Relaxed structures: Fm-3m PbSe(100) on R-3m KNdS2(10-14)

2 cells of PbSe(100) on 1 of KNdS2(10-14), with [011] along [1-210]; the film is strained by +0.5% and −4.0% in the plane and +0.7% along its normal. The learned potential PET-MAD placed the film on the substrate, for up to three pairs of terminations. DFT then relaxed up to 6 Å on each side of the interface, with the rest of the substrate held and the rest of the film rigid, and the same atoms of each slab alone.

The interface (6 K, 6 Nd, 16 Pb, 12 S and 16 Se atoms), relaxed in r2SCAN+rVV10:
56
Lattice="4.1721 0 0 0 8.7373 0 0 0 53.76" pbc="T T F"
S 0.002 1.05 6.859
K 2.09 7.376 6.917
Nd 2.086 2.894 7.117
S 0.001 4.919 7.157
S 2.085 3.065 9.927
K 4.171 0.676 10.041
Nd 4.17 5.086 10.027
S 2.082 7.044 10.186
S 0 5.183 12.961
K 2.086 2.761 13.118
Nd 2.086 7.129 13.118
S 0 0.339 13.275
S 2.086 7.175 15.975
Nd 0 0.384 16.132
K 0 4.753 16.132
S 2.086 2.331 16.289
S 0.003 0.48 18.998
K 2.089 6.793 19.146
Nd 2.089 2.424 19.162
S 0.003 4.365 19.319
K 0.005 0.097 22.136
S 2.091 2.524 22.064
Nd 0.005 4.497 22.177
S 2.092 6.415 22.294
Se 0.009 4.441 25.179
Pb 2.095 6.646 25.177
Se 0.009 0.087 25.322
Pb 2.095 2.23 25.262
Pb 0.01 0.101 28.325
Se 2.096 2.311 28.294
Pb 0.01 4.502 28.353
Se 2.096 6.662 28.357
Se 0.011 0.124 31.404
Pb 2.098 2.308 31.404
Se 0.011 4.493 31.404
Pb 2.098 6.677 31.404
Pb 0.011 0.124 34.496
Se 2.098 2.308 34.496
Pb 0.011 4.493 34.496
Se 2.098 6.677 34.496
Se 0.011 0.124 37.589
Pb 2.098 2.308 37.589
Se 0.011 4.493 37.589
Pb 2.098 6.677 37.589
Pb 0.011 0.124 40.681
Se 2.098 2.308 40.681
Pb 0.011 4.493 40.681
Se 2.098 6.677 40.681
Se 0.009 0.123 43.875
Pb 2.095 2.309 43.883
Se 0.009 4.492 43.875
Pb 2.095 6.678 43.883
Pb 0.007 0.125 46.783
Se 2.096 2.307 46.801
Pb 0.007 4.493 46.783
Se 2.096 6.675 46.801

The strained slab of Fm-3m PbSe(100) alone (16 Pb and 16 Se atoms), relaxed in r2SCAN+rVV10:
32
Lattice="4.1721 0 0 0 8.7373 0 0 0 34.56" pbc="T T F"
Se 0.02 0.158 6.55
Se 0.02 4.527 6.55
Pb 2.105 2.342 6.574
Pb 2.105 6.71 6.574
Pb 0.017 0.158 9.469
Se 2.104 2.342 9.472
Pb 0.017 4.527 9.469
Se 2.104 6.711 9.472
Se 0.017 0.157 12.643
Pb 2.103 2.341 12.643
Se 0.017 4.525 12.643
Pb 2.103 6.71 12.643
Pb 0.017 0.157 15.735
Se 2.103 2.341 15.735
Pb 0.017 4.525 15.735
Se 2.103 6.71 15.735
Se 0.017 0.157 18.828
Pb 2.103 2.341 18.828
Se 0.017 4.525 18.828
Pb 2.103 6.71 18.828
Pb 0.017 0.157 21.92
Se 2.103 2.341 21.92
Pb 0.017 4.525 21.92
Se 2.103 6.71 21.92
Se 0.014 0.156 25.114
Pb 2.101 2.342 25.122
Se 0.014 4.524 25.114
Pb 2.101 6.711 25.122
Pb 0.012 0.157 28.022
Se 2.101 2.339 28.04
Pb 0.012 4.526 28.022
Se 2.101 6.708 28.04
